Relaxed point defects in Bi3ScS6 (R-3)

Each is one defect in a periodic cell, named by the atoms that it adds and removes. Nearby atoms may have rearranged, and its site needn't be the most stable one. Unless it was free, the lattice is the bulk crystal's, which may come from another functional.

One interstitial Bi atom (Bi19S36Sc6, charge +2, atomic moments summing to 0.7 μB), loosely relaxed in r2SCAN+rVV10:
61
Lattice="5.8703 -10.1676 0 -5.8703 -10.1676 0 0 0 -13.0884" pbc="T T T"
S -1.404 -15.163 -12.345
S 2.076 -13.98 -12.335
S -0.707 -11.577 -12.344
S 3.87 -9.856 -11.478
S -4.595 -8.605 -11.502
S 0.774 -1.9 -11.51
Bi 0.992 -9.461 -11.386
Bi -2.802 -6.347 -11.382
Bi 1.801 -4.583 -11.397
Sc -0.01 -13.578 -10.882
Bi -1.088 -17.148 -10.574
Bi 3.599 -12.635 -10.593
Bi -2.665 -10.836 -10.631
S 1.998 -7.084 -10.36
S -1.243 -8.42 -10.282
S -0.773 -4.885 -10.345
S 0.987 -15.497 -9.551
S -2.169 -13.367 -9.56
S 1.221 -11.764 -9.551
Bi 5.854 -10.172 -9.608
Sc -0.007 -6.78 -8.736
S -0.788 -18.321 -7.904
S 4.52 -11.883 -7.891
S -3.694 -10.466 -7.904
S 1.31 -5.19 -7.253
S 0.719 -8.7 -7.181
S -2.024 -6.454 -7.182
Bi 0.969 -16.223 -6.978
Bi -2.801 -13.058 -6.964
Bi 1.852 -11.375 -6.95
Sc -5.862 -10.16 -6.281
Bi -1.875 -8.927 -6.124
Bi 2.782 -7.314 -6.137
Bi -0.901 -4.097 -6.143
S 2.056 -13.87 -5.965
S -0.742 -11.628 -5.974
S -1.296 -15.164 -5.93
S 3.655 -9.888 -5.16
S -4.526 -8.371 -5.162
S 0.862 -2.061 -5.158
Sc 0.001 -13.558 -4.42
S -1.321 -8.537 -3.56
S 2.181 -7.069 -3.571
S -0.827 -4.749 -3.578
S 0.747 -15.489 -2.887
S -2.051 -13.232 -2.895
S 1.317 -11.946 -2.929
Bi 3.07 -9.633 -2.569
Bi -3.983 -8.008 -2.578
Bi 0.918 -2.694 -2.568
Sc 0.002 -6.78 -2.228
Bi -1.897 -15.7 -1.88
Bi 2.82 -14.118 -1.872
Bi -0.894 -10.846 -1.871
S -0.723 -18.385 -1.543
S 4.547 -11.775 -1.473
S -3.809 -10.498 -1.537
S 0.796 -8.805 -0.87
S -2.155 -6.464 -0.88
S 1.339 -5.053 -0.883
Sc -5.856 -10.152 -0.062

S in place of one Sc atom (Bi18S37Sc5, charge +1), loosely relaxed in r2SCAN+rVV10:
60
Lattice="5.8703 -10.1676 0 -5.8703 -10.1676 0 0 0 -13.0884" pbc="T T T"
S -1.359 -15.316 -12.314
S 2.096 -13.885 -12.251
S -0.784 -11.508 -12.238
S 0.717 -1.885 -11.83
S 3.728 -9.902 -11.559
S -4.501 -8.541 -11.643
Bi 0.987 -9.536 -11.283
Bi 1.957 -4.719 -11.336
Bi -2.842 -6.224 -11.232
Sc -0.082 -13.582 -10.891
Bi -0.868 -17.755 -10.593
Bi 3.813 -12.305 -10.491
Bi -3.02 -10.489 -10.507
S -0.699 -4.812 -10.266
S -1.302 -8.358 -10.217
S 2.067 -7.075 -10.242
S 0.763 -15.592 -9.561
S -2.259 -13.257 -9.596
S 1.298 -11.872 -9.52
Sc -0.006 -6.725 -8.71
S -0.797 -18.321 -7.957
S 4.544 -11.889 -7.919
S -3.679 -10.438 -7.897
S 0.736 -8.701 -7.205
S -2.045 -6.44 -7.161
S 1.306 -5.17 -7.17
Bi 0.879 -16.259 -6.972
Bi -2.789 -13.012 -6.993
Bi 1.912 -11.402 -6.928
Sc -0.006 -20.313 -6.553
Bi 2.818 -7.361 -6.189
Bi -0.908 -4.036 -6.176
Bi -1.889 -8.911 -6.104
S 2.056 -13.861 -5.892
S -0.714 -11.63 -5.933
S -1.293 -15.164 -5.817
S 3.705 -9.859 -5.194
S -4.566 -8.387 -5.166
S 0.841 -2.016 -5.185
Sc 0.021 -13.519 -4.367
S 2.096 -7.102 -3.592
S -0.82 -4.773 -3.563
S -1.428 -8.562 -3.483
S 0.805 -15.462 -2.789
S -2.03 -13.18 -2.812
S 1.352 -11.939 -2.811
Bi 0.985 -2.921 -2.676
Bi 3.055 -9.446 -2.613
Bi -4.167 -7.949 -2.561
Sc -0.061 -6.831 -2.206
Bi -1.932 -15.712 -1.803
Bi 2.832 -14.232 -1.679
Bi -0.747 -10.822 -1.74
S -0.797 -18.314 -1.556
S 4.72 -11.749 -1.413
S -3.974 -10.603 -1.428
S 1.358 -5.147 -0.865
S 0.836 -8.787 -0.791
S -2.199 -6.471 -0.797
S 0.184 -0.493 -0.206

S in place of one Sc atom (Bi18S37Sc5, charge -1), relaxed in r2SCAN+rVV10:
60
Lattice="5.8703 -10.1676 0 -5.8703 -10.1676 0 0 0 -13.0884" pbc="T T T"
S -1.4 -15.241 -12.275
S 2.126 -13.887 -12.257
S -0.728 -11.55 -12.255
S 3.787 -9.836 -11.713
S -4.554 -8.59 -11.577
S 0.712 -1.886 -11.475
Bi 0.889 -9.494 -11.289
Bi -2.833 -6.227 -11.288
Bi 1.851 -4.582 -11.315
Sc -0.016 -13.593 -10.848
Bi -0.954 -17.62 -10.694
Bi 3.93 -12.274 -10.612
Bi -2.951 -10.753 -10.48
S 2.021 -7.065 -10.293
S -1.297 -8.342 -10.247
S -0.783 -4.798 -10.194
S -2.203 -13.348 -9.576
S 0.737 -15.663 -9.545
S 1.308 -11.873 -9.489
Sc 0.015 -6.752 -8.721
S 4.667 -8.273 -8.101
S 4.411 -11.656 -8.009
S -3.183 -10.513 -7.907
S 5.669 -10.039 -7.87
S 1.377 -5.201 -7.186
S 0.706 -8.698 -7.139
S -1.982 -6.423 -7.139
Bi -2.739 -12.963 -6.881
Bi 1.037 -16.158 -6.829
Bi 1.698 -11.31 -6.811
Bi -0.673 -3.988 -6.088
Bi -2.009 -8.827 -6.036
Bi 2.804 -7.504 -5.962
S 2.066 -13.897 -5.832
S -1.245 -15.261 -5.734
S -0.735 -11.616 -5.62
S -4.579 -8.3 -5.197
S 0.964 -1.985 -5.243
S 3.593 -9.976 -5.109
Sc 0.032 -13.642 -4.271
S -0.768 -4.79 -3.609
S -1.305 -8.513 -3.45
S 2.137 -7.128 -3.437
S -2.002 -13.283 -2.717
S 1.317 -12.011 -2.735
Bi -4.005 -7.955 -2.651
Bi 1.024 -2.716 -2.693
S 0.756 -15.483 -2.637
Bi 3.037 -9.711 -2.561
Sc -0.025 -6.774 -2.131
Bi -1.939 -15.756 -1.74
Bi 2.858 -14.095 -1.712
Bi -0.91 -10.825 -1.75
S -0.703 -18.442 -1.602
S 4.643 -11.804 -1.559
S -3.811 -10.515 -1.62
S -2.15 -6.452 -0.773
S 1.324 -5.037 -0.823
S 0.731 -8.795 -0.747
Sc -5.812 -10.193 -0.053

S in place of one Sc atom (Bi18S37Sc5, charge -3), loosely relaxed in r2SCAN+rVV10:
60
Lattice="5.8703 -10.1676 0 -5.8703 -10.1676 0 0 0 -13.0884" pbc="T T T"
S -0.756 -11.484 -12.273
S -1.287 -15.203 -12.215
S 2.167 -13.859 -12.224
S 0.881 -1.877 -11.78
S 3.888 -9.705 -11.714
S -4.535 -8.511 -11.557
Bi 0.952 -9.528 -11.282
Bi -2.785 -6.137 -11.254
Bi 1.977 -4.601 -11.265
Sc 0.058 -13.444 -10.824
Bi 4.201 -12.13 -10.671
Bi -0.865 -17.512 -10.4
Bi -2.967 -10.655 -10.444
S -1.229 -8.363 -10.285
S 2.087 -7.079 -10.288
S -0.649 -4.801 -10.321
S 0.815 -15.47 -9.477
S -2.098 -13.16 -9.507
S 1.406 -11.687 -9.54
Sc 0.033 -6.746 -8.739
S 5.176 -11.319 -8.448
S -0.813 -18.211 -7.881
S -3.546 -10.339 -7.883
S 3.95 -12.789 -7.73
S -2.091 -6.442 -7.345
S 1.389 -5.165 -7.306
S 0.731 -8.683 -7.204
Bi 0.773 -16.27 -6.85
Bi -2.876 -12.802 -6.875
Bi 1.787 -11.473 -6.736
Bi -2.033 -8.809 -6.169
Bi 2.856 -7.476 -6.141
Bi -0.702 -4.235 -5.948
S -1.37 -15.13 -5.743
S 1.999 -13.925 -5.615
S -0.878 -11.57 -5.615
S 3.632 -9.981 -5.25
S -4.564 -8.379 -5.179
S 0.802 -2.085 -5.142
Sc -0.07 -13.583 -4.229
S -1.276 -8.429 -3.517
S 2.164 -7.046 -3.515
S -0.786 -4.767 -3.293
S 1.276 -11.937 -2.756
Bi 3.04 -9.637 -2.69
Bi -3.924 -7.912 -2.708
S 0.721 -15.443 -2.639
S -2.034 -13.246 -2.585
Bi 0.956 -2.711 -2.573
Sc 0.043 -6.8 -2.076
Bi -0.899 -10.742 -1.774
S -0.683 -18.407 -1.732
Bi -1.907 -15.749 -1.667
Bi 2.833 -14.09 -1.682
S -3.815 -10.412 -1.721
S 4.584 -11.716 -1.525
S 0.836 -8.816 -0.796
S -2.122 -6.418 -0.708
S 1.393 -5.106 -0.703
Sc -5.783 -10.052 -0.097

S in place of one Sc atom (Bi18S37Sc5, charge -2, atomic moments summing to 0.7 μB), relaxed in r2SCAN+rVV10:
60
Lattice="5.8703 -10.1676 0 -5.8703 -10.1676 0 0 0 -13.0884" pbc="T T T"
S -1.275 -15.195 -12.232
S 2.211 -13.817 -12.23
S -0.741 -11.484 -12.243
S 0.889 -1.895 -11.796
S 3.883 -9.741 -11.68
S -4.528 -8.528 -11.568
Bi 0.956 -9.517 -11.257
Bi -2.767 -6.163 -11.289
Bi 1.993 -4.621 -11.293
Sc 0.069 -13.458 -10.821
Bi 4.231 -12.201 -10.711
Bi -0.85 -17.518 -10.413
Bi -2.98 -10.67 -10.443
S -0.645 -4.815 -10.316
S -1.25 -8.358 -10.233
S 2.09 -7.07 -10.242
S 0.85 -15.495 -9.504
S -2.098 -13.184 -9.503
S 1.431 -11.713 -9.515
Sc 0.024 -6.738 -8.713
S 5.228 -11.275 -8.414
S -0.799 -18.218 -7.894
S -3.635 -10.399 -7.89
S 3.946 -12.693 -7.793
S 0.717 -8.673 -7.17
S -2.063 -6.413 -7.244
S 1.347 -5.165 -7.213
Bi 0.79 -16.263 -6.861
Bi -2.876 -12.859 -6.88
Bi 1.684 -11.392 -6.706
Bi -2.073 -8.811 -6.13
Bi 2.879 -7.494 -6.132
Bi -0.732 -4.168 -5.928
S -1.361 -15.143 -5.747
S 1.993 -13.889 -5.667
S -0.884 -11.571 -5.628
S 3.62 -9.988 -5.246
S -4.581 -8.361 -5.173
S 0.803 -2.04 -5.153
Sc -0.055 -13.59 -4.245
S -1.273 -8.473 -3.529
S 2.179 -7.058 -3.517
S -0.781 -4.8 -3.381
S 1.27 -11.932 -2.763
Bi 3.04 -9.636 -2.678
Bi -3.94 -7.905 -2.696
S 0.726 -15.437 -2.639
S -2.034 -13.24 -2.613
Bi 0.981 -2.674 -2.599
Sc 0.059 -6.823 -2.103
S -0.687 -18.401 -1.719
Bi -1.91 -15.741 -1.684
Bi 2.829 -14.058 -1.706
Bi -0.905 -10.766 -1.747
S -3.824 -10.418 -1.715
S 4.59 -11.724 -1.538
S 0.827 -8.817 -0.772
S -2.103 -6.4 -0.753
S 1.381 -5.1 -0.739
Sc -5.802 -10.059 -0.096

S in place of one Bi atom (Bi17S37Sc6, charge +1), relaxed in r2SCAN+rVV10:
60
Lattice="5.8703 -10.1676 0 -5.8703 -10.1676 0 0 0 -13.0884" pbc="T T T"
Sc 5.712 -10.085 -12.964
S -1.361 -15.352 -12.317
S 2.154 -13.857 -12.303
S -0.802 -11.547 -12.329
S 0.701 -1.924 -11.565
S 3.795 -9.844 -11.358
Bi 1.014 -9.428 -11.353
Bi -2.706 -6.247 -11.392
Bi 1.944 -4.756 -11.361
S -4.801 -8.447 -11.165
Sc -0.067 -13.572 -11.098
Bi 3.908 -12.304 -10.516
Bi -3.017 -10.931 -10.514
S -1.345 -8.404 -10.33
S -0.741 -4.883 -10.34
S 2.062 -7.147 -10.247
S -0.324 -17.525 -10.08
S 0.69 -15.731 -9.591
S -2.153 -13.304 -9.581
S 1.287 -11.995 -9.536
Sc -0.034 -6.818 -8.828
S -0.628 -18.274 -8.164
S 4.535 -11.936 -7.909
S -3.66 -10.545 -7.933
S 1.266 -5.156 -7.299
S 0.681 -8.726 -7.202
S -2.033 -6.44 -7.153
Bi 1.894 -11.427 -6.998
Bi -2.79 -13.017 -6.938
Bi 1.01 -16.27 -6.788
Sc -5.802 -10.268 -6.584
Bi -1.879 -8.938 -6.152
Bi 2.712 -7.258 -6.19
Bi -0.875 -4.047 -6.128
S 2.041 -13.886 -5.86
S -0.734 -11.633 -5.922
S -1.298 -15.197 -5.826
S 3.752 -9.805 -5.335
S -4.608 -8.402 -5.249
S 0.879 -2.011 -5.148
Sc -0.037 -13.536 -4.344
S 2.112 -7.08 -3.661
S -1.4 -8.483 -3.565
S -0.737 -4.673 -3.509
S 1.296 -11.918 -2.87
S 0.711 -15.438 -2.772
S -2.071 -13.153 -2.8
Bi 3.092 -9.576 -2.702
Bi -4.02 -8.014 -2.571
Bi 0.881 -2.671 -2.485
Sc -0.008 -6.786 -2.224
Bi -1.877 -15.654 -1.764
Bi 2.77 -14.032 -1.783
Bi -0.927 -10.823 -1.779
S -0.789 -18.363 -1.523
S 4.532 -11.687 -1.472
S -3.82 -10.308 -1.245
S 0.905 -8.772 -0.855
S -2.203 -6.522 -0.88
S 1.282 -5.034 -0.854

Sc in place of one S atom (Bi18S35Sc7, charge +1), loosely relaxed in r2SCAN+rVV10:
60
Lattice="5.8703 -10.1676 0 -5.8703 -10.1676 0 0 0 -13.0884" pbc="T T T"
S -1.267 -15.367 -12.417
S 2.01 -14.112 -12.313
S -0.762 -11.564 -12.22
S 1.075 -18.267 -11.87
S 3.85 -9.753 -11.59
S 0.716 -1.804 -11.571
Bi 1.748 -4.664 -11.453
Bi 0.871 -9.561 -11.291
Bi -2.685 -6.316 -10.991
Sc -0.041 -13.594 -10.87
Bi 3.984 -12.198 -10.463
Bi -1.047 -17.484 -10.424
Bi -2.97 -10.961 -10.412
S 1.985 -7.019 -10.356
S -0.641 -4.766 -10.221
S -1.291 -8.459 -10.12
S -2.268 -13.364 -9.568
S 1.348 -11.866 -9.542
S 0.693 -15.524 -9.398
Sc 0.083 -6.771 -8.655
S -0.769 -18.392 -7.901
S 4.548 -11.921 -7.94
S -3.735 -10.639 -7.871
S 0.878 -8.811 -7.39
S -2.001 -6.5 -7.187
S 1.296 -5.227 -7.11
Bi -2.874 -13.109 -6.873
Bi 1.931 -11.434 -6.931
Bi 0.902 -16.306 -6.848
Sc 5.852 -10.196 -6.46
Bi -1.874 -9.085 -6.171
Bi 2.931 -7.569 -6.246
Bi -0.981 -4.202 -6.111
S -0.702 -11.733 -6.029
S 2.014 -13.949 -5.926
S -1.292 -15.309 -5.696
S -4.422 -8.551 -5.172
S 0.827 -2.079 -5.154
S 3.742 -9.845 -5.089
Sc -0.017 -13.568 -4.345
S -0.811 -8.955 -3.78
S 1.783 -7.006 -3.737
S -0.981 -4.747 -3.497
S 1.41 -11.88 -3.033
S -2.009 -13.218 -2.834
S 0.911 -15.403 -2.693
Bi -3.923 -7.982 -2.554
Bi 1.026 -2.576 -2.577
Bi 2.837 -9.07 -2.386
Sc -0.441 -6.958 -2.269
Bi -2.373 -16.098 -2.032
Bi 2.919 -13.695 -1.89
Bi -0.924 -10.957 -1.884
S 4.67 -11.468 -1.657
S -3.723 -10.481 -1.474
S 1.188 -5.254 -0.917
S 0.694 -8.725 -0.772
S -2.36 -6.644 -0.602
Sc 0.902 -16.155 -0.323
Sc -5.808 -10.093 -0.027

Sc in place of one S atom (Bi18S35Sc7, charge +3), loosely relaxed in r2SCAN+rVV10:
60
Lattice="5.8703 -10.1676 0 -5.8703 -10.1676 0 0 0 -13.0884" pbc="T T T"
Sc 0.004 -0.143 -12.997
S -1.261 -15.331 -12.397
S 2.08 -13.977 -12.361
S -0.728 -11.597 -12.28
S 0.995 -18.259 -12.23
S 3.852 -9.835 -11.513
S 0.74 -1.888 -11.424
Bi 0.926 -9.552 -11.332
Bi 1.792 -4.679 -11.349
Bi -2.589 -6.365 -11.1
Sc 0.02 -13.58 -10.859
Bi -0.999 -17.522 -10.501
Bi 3.892 -12.26 -10.366
Bi -2.902 -10.988 -10.406
S 2.03 -7.101 -10.348
S -1.283 -8.484 -10.192
S -0.658 -4.824 -10.238
S 0.85 -15.61 -9.543
S -2.169 -13.362 -9.527
S 1.321 -11.863 -9.472
Sc 0.067 -6.815 -8.677
S -0.794 -18.345 -7.929
S 4.521 -11.946 -7.866
S -3.686 -10.535 -7.893
S 0.788 -8.802 -7.28
S -2.049 -6.491 -7.284
S 1.312 -5.219 -7.199
Bi 0.888 -16.244 -6.924
Bi -2.836 -13.061 -6.849
Bi 1.893 -11.463 -6.801
Sc 5.827 -10.172 -6.52
Bi -1.906 -8.996 -6.284
Bi 2.894 -7.486 -6.248
Bi -0.917 -4.172 -6.139
S -1.333 -15.241 -5.783
S 2.028 -13.957 -5.774
S -0.759 -11.673 -5.839
S -4.474 -8.461 -5.263
S 0.822 -2.066 -5.2
S 3.735 -9.831 -5.118
Sc -0.082 -13.611 -4.282
S 1.832 -7.094 -3.699
S -1.334 -8.565 -3.587
S -0.861 -4.732 -3.511
S 1.286 -11.893 -2.95
Bi -3.748 -8.154 -2.76
S 0.672 -15.595 -2.698
S -2.035 -13.277 -2.692
Bi 1.021 -2.696 -2.643
Bi 2.909 -9.196 -2.441
Sc -0.186 -6.783 -2.114
Bi -2.292 -16.123 -1.991
Bi 2.954 -13.695 -1.946
Bi -0.956 -10.982 -1.794
S 4.62 -11.602 -1.635
S -3.882 -10.497 -1.534
S 0.728 -8.767 -0.784
S 1.281 -5.145 -0.818
S -2.307 -6.451 -0.737
Sc 0.949 -15.981 -0.3

Sc in place of one S atom (Bi18S35Sc7, charge +5), loosely relaxed in r2SCAN+rVV10:
60
Lattice="5.8703 -10.1676 0 -5.8703 -10.1676 0 0 0 -13.0884" pbc="T T T"
S 2.21 -13.765 -12.363
S -0.818 -11.598 -12.3
S -1.282 -15.512 -12.071
S -4.7 -8.387 -11.904
S 3.808 -9.752 -11.655
S 0.678 -1.932 -11.71
Bi -2.845 -6.183 -11.464
Bi 0.911 -9.417 -11.375
Bi 1.755 -4.654 -11.225
Sc 0.083 -13.564 -10.914
Bi -3.043 -10.774 -10.725
Bi -0.848 -17.659 -10.563
Bi 4.013 -12.248 -10.562
S -1.411 -8.355 -10.403
S -0.836 -4.8 -10.303
S 1.985 -7.132 -10.192
S -2.178 -13.159 -9.696
S 0.95 -15.588 -9.594
S 1.336 -11.776 -9.555
Sc -0.171 -6.789 -8.866
S -3.736 -10.413 -8.024
S 4.536 -11.784 -7.916
S 1.194 -5.022 -7.458
S 0.565 -8.79 -7.318
Bi -2.89 -12.806 -7.158
Bi 1.335 -16.126 -7.061
Bi 1.857 -11.406 -7.052
S -1.89 -6.469 -6.977
Sc -5.735 -10.341 -6.416
Bi 2.456 -7.101 -6.408
Bi -1.793 -9.058 -6.167
Bi -0.86 -3.964 -6.127
S -0.756 -11.761 -5.975
S -1.199 -15.574 -5.885
S 2.02 -13.897 -5.917
S 3.903 -9.443 -5.366
S -4.59 -8.358 -5.239
S 0.946 -2.052 -5.101
Sc -0.132 -13.761 -4.402
Sc -0.791 -17.538 -4.23
S 2.309 -6.984 -3.743
S -1.209 -8.606 -3.604
S -0.702 -4.766 -3.567
S 1.233 -12.159 -2.963
S 0.59 -15.683 -2.844
S -2.093 -13.356 -2.773
Bi 2.912 -9.821 -2.741
Bi -3.614 -8.097 -2.503
Bi 0.922 -2.814 -2.495
Sc 0.096 -6.813 -2.252
S -0.873 -18.538 -1.878
Bi 2.828 -14.096 -1.855
Bi -0.895 -10.972 -1.778
Bi -1.98 -15.713 -1.56
S 4.447 -11.811 -1.633
S -3.761 -10.505 -1.474
S 0.925 -8.891 -0.937
S -2.051 -6.535 -0.921
S 1.284 -5.098 -0.747
Sc 5.786 -10.163 -0.126

Sc in place of one S atom (Bi18S35Sc7, charge -1), loosely relaxed in r2SCAN+rVV10:
60
Lattice="5.8703 -10.1676 0 -5.8703 -10.1676 0 0 0 -13.0884" pbc="T T T"
Sc 0.057 -0.104 -12.979
S -0.926 -11.591 -12.454
S 2.185 -13.723 -12.317
S -1.466 -14.969 -12.102
Bi 0.687 -9.642 -11.558
S 3.8 -9.958 -11.5
S -4.551 -8.708 -11.45
Bi -2.901 -6.193 -11.409
S 0.788 -2 -11.363
Bi 2.013 -4.507 -10.967
Sc 0.066 -13.374 -10.872
Bi 3.822 -12.421 -10.468
Bi -3.017 -10.693 -10.455
S -1.342 -8.359 -10.486
Bi -0.846 -17.728 -10.447
S 2.025 -7.345 -10.429
S -0.885 -4.932 -10.383
S 0.826 -15.546 -9.653
S 1.41 -11.659 -9.451
S -2.004 -13.198 -9.44
Sc 2.812 -9.324 -8.906
Sc -0.033 -6.834 -8.872
S 4.433 -11.116 -7.988
S -3.707 -10.331 -7.903
S 1.333 -5.113 -7.729
S 0.725 -8.867 -7.451
S -2.086 -6.655 -7.385
Bi 1.012 -16.438 -7.194
Bi -2.724 -13.083 -6.86
Bi 2.61 -7.162 -6.534
Sc -5.659 -10.178 -6.311
Bi -1.886 -9.001 -6.206
S -1.303 -15.275 -6.03
Bi -1.193 -3.696 -5.969
S 1.972 -14.401 -5.913
Bi 2.597 -11.558 -5.85
S -0.812 -11.734 -5.737
S -4.42 -8.337 -5.167
S 0.938 -2.022 -5.135
S 4.019 -9.481 -5.004
Sc -0.055 -13.776 -4.422
S -0.78 -4.702 -3.58
S -1.313 -8.426 -3.544
S 2.295 -6.998 -3.303
S 1.449 -11.995 -3.191
S -2.044 -13.374 -2.831
S 0.7 -15.484 -2.622
Bi 3.162 -9.34 -2.458
Bi -3.944 -7.916 -2.524
Bi 0.946 -2.758 -2.463
Sc 0.087 -6.723 -2.155
Bi -0.991 -10.843 -2.051
Bi 2.854 -14.066 -1.844
Bi -2.028 -15.668 -1.52
S -3.754 -10.491 -1.531
S 4.649 -11.821 -1.423
S -0.627 -18.398 -1.312
S 0.684 -8.883 -0.964
S -2.147 -6.428 -0.88
S 1.26 -4.952 -0.644

Sc in place of one S atom (Bi18S35Sc7, charge -3), relaxed in r2SCAN+rVV10:
60
Lattice="5.8703 -10.1676 0 -5.8703 -10.1676 0 0 0 -13.0884" pbc="T T T"
S 3.988 -8.557 -12.836
Sc 0.016 -0.084 -12.72
S -1.261 -15.24 -12.452
S 2.093 -13.9 -12.31
S -0.496 -11.562 -12.205
S 1.145 -18.119 -12.087
Bi 1.748 -4.702 -11.483
Bi 1.26 -9.798 -11.339
Bi -2.662 -6.211 -11.27
Sc 0.007 -13.64 -10.895
S 0.423 -1.457 -10.779
Bi -0.886 -17.229 -10.558
Bi 3.361 -12.24 -10.585
Bi -2.883 -10.881 -10.569
S -1.291 -8.373 -10.409
S 2.094 -6.956 -10.278
S -0.639 -4.766 -10.212
S -2.288 -13.373 -9.708
S 0.867 -15.497 -9.415
S 1.036 -11.868 -9.293
Sc -0.015 -6.837 -8.823
S -0.763 -18.364 -7.991
S 4.348 -11.878 -7.909
S -3.538 -10.542 -7.923
S 0.781 -8.857 -7.375
S -2.066 -6.57 -7.253
S 1.268 -5.348 -7.129
Bi -2.881 -13.033 -6.928
Bi 0.82 -16.404 -6.811
Bi 2.024 -11.493 -6.716
Sc 0.009 -0.095 -6.686
Bi 2.78 -7.536 -6.227
Bi -1.84 -9.045 -6.092
Bi -0.981 -4.259 -6.148
S 1.992 -14.003 -5.802
S -0.846 -11.771 -5.839
S -1.348 -15.346 -5.57
S -4.517 -8.537 -5.287
S 0.844 -2.154 -5.341
S 3.884 -9.939 -5.142
Sc -0.008 -13.564 -4.168
S 1.734 -7.676 -3.77
S -0.939 -4.963 -3.654
S -1.459 -8.781 -3.46
S 1.474 -11.906 -2.982
S 0.778 -15.577 -2.677
S -1.95 -13.098 -2.652
Bi 3.22 -5.621 -2.738
Bi -4.449 -9.084 -2.635
Bi -4.663 -12.181 -2.54
Bi 3.7 -9.295 -2.419
Sc -0.185 -6.958 -2.187
Bi 2.93 -14.271 -1.872
Bi -0.591 -10.804 -1.796
S 4.672 -11.727 -1.265
S 1.241 -5.137 -1.013
Sc -0.275 -17.023 -0.864
S -2.179 -6.463 -0.765
S 0.788 -8.751 -0.715
S -3.558 -10.701 -0.501

Sc in place of one S atom (Bi18S35Sc7, charge +2, atomic moments summing to 0.7 μB), loosely relaxed in r2SCAN+rVV10:
60
Lattice="5.8703 -10.1676 0 -5.8703 -10.1676 0 0 0 -13.0884" pbc="T T T"
Sc 0.014 -0.159 -13.008
S -1.225 -15.356 -12.397
S 2.096 -13.767 -12.421
S -0.848 -11.594 -12.316
S 1.005 -18.315 -12.172
S 3.872 -9.86 -11.52
S 0.731 -1.945 -11.478
Bi 1.739 -4.708 -11.354
Bi 0.906 -9.651 -11.349
Sc 0.004 -13.523 -10.913
Bi -2.819 -6.457 -10.833
Bi -1.047 -17.573 -10.53
Bi 3.916 -12.31 -10.391
Bi -2.924 -10.982 -10.423
S 1.987 -7.162 -10.405
S -0.717 -4.884 -10.268
S -1.23 -8.607 -10.17
S 0.783 -15.556 -9.57
S -2.152 -13.342 -9.533
S 1.339 -11.877 -9.484
Sc 0.061 -6.844 -8.711
S -0.793 -18.326 -7.941
S 4.525 -11.946 -7.868
S -3.704 -10.57 -7.89
S 0.801 -8.8 -7.252
S -2.032 -6.49 -7.276
S 1.332 -5.24 -7.237
Bi 0.892 -16.258 -6.922
Bi -2.814 -13.062 -6.857
Bi 1.932 -11.463 -6.789
Sc 5.824 -10.151 -6.525
Bi -1.915 -8.999 -6.301
Bi 2.882 -7.482 -6.217
Bi -0.879 -4.163 -6.146
S -1.306 -15.258 -5.761
S -0.749 -11.686 -5.844
S 2.059 -13.965 -5.745
S -4.475 -8.411 -5.303
S 0.839 -2.048 -5.202
S 3.728 -9.85 -5.122
Sc -0.061 -13.625 -4.265
S 1.877 -7.05 -3.682
S -1.305 -8.572 -3.644
S -0.816 -4.712 -3.529
S 1.271 -11.869 -2.961
S -2.033 -13.269 -2.709
Bi -3.695 -8.025 -2.743
S 0.696 -15.568 -2.585
Bi 1.018 -2.668 -2.639
Bi 2.883 -9.149 -2.388
Sc -0.214 -6.781 -2.136
Bi -2.236 -16.118 -1.909
Bi 2.937 -13.668 -1.949
Bi -0.993 -10.943 -1.844
S 4.622 -11.578 -1.662
S -3.889 -10.431 -1.561
S 0.711 -8.768 -0.812
S -2.308 -6.501 -0.799
S 1.284 -5.147 -0.82
Sc 1.118 -15.953 -0.138

Sc in place of one S atom (Bi18S35Sc7, charge +4, atomic moments summing to 0.6 μB), loosely relaxed in r2SCAN+rVV10:
60
Lattice="5.8703 -10.1676 0 -5.8703 -10.1676 0 0 0 -13.0884" pbc="T T T"
S 2.175 -13.79 -12.388
S -0.837 -11.615 -12.319
S -1.34 -15.539 -12.031
S -4.733 -8.484 -11.703
S 0.674 -1.944 -11.686
S 3.786 -9.783 -11.611
Bi -2.881 -6.217 -11.477
Bi 0.885 -9.454 -11.367
Bi 1.828 -4.656 -11.225
Sc 0.03 -13.6 -10.944
Bi -3.088 -10.72 -10.718
Bi 3.999 -12.297 -10.565
S -1.421 -8.353 -10.409
S -0.859 -4.837 -10.36
Bi -0.945 -17.756 -10.34
S 1.958 -7.151 -10.234
S -2.181 -13.165 -9.673
S 0.924 -15.596 -9.61
S 1.32 -11.835 -9.563
Sc -0.179 -6.773 -8.878
S -3.733 -10.389 -8.032
S 4.541 -11.792 -7.94
S 1.23 -5.037 -7.506
S 0.577 -8.815 -7.391
Bi -2.905 -12.793 -7.162
Bi 1.291 -16.151 -7.092
Bi 1.849 -11.44 -7.067
S -1.897 -6.468 -6.994
Bi 2.574 -7.188 -6.587
Sc -5.77 -10.288 -6.464
Bi -1.76 -9.036 -6.181
Bi -0.823 -3.982 -6.151
S -0.749 -11.769 -5.999
S -1.188 -15.573 -5.871
S 2.032 -13.923 -5.942
S 3.895 -9.439 -5.326
S -4.596 -8.348 -5.236
S 0.891 -1.998 -5.125
Sc -0.105 -13.747 -4.405
Sc -0.798 -17.511 -4.197
S 2.397 -6.973 -3.675
S -1.168 -8.586 -3.616
S -0.662 -4.753 -3.583
S 1.259 -12.125 -2.986
S 0.604 -15.658 -2.843
S -2.101 -13.326 -2.835
Bi 2.93 -9.736 -2.695
Bi -3.588 -8.079 -2.521
Bi 0.912 -2.766 -2.517
Sc 0.164 -6.792 -2.26
Bi 2.835 -14.072 -1.861
S -0.825 -18.508 -1.822
Bi -0.891 -10.987 -1.791
S 4.462 -11.797 -1.599
Bi -2.008 -15.665 -1.549
S -3.743 -10.467 -1.434
S 0.9 -8.882 -0.905
S -2.029 -6.52 -0.94
S 1.277 -5.033 -0.752
Sc 5.792 -10.151 -0.078
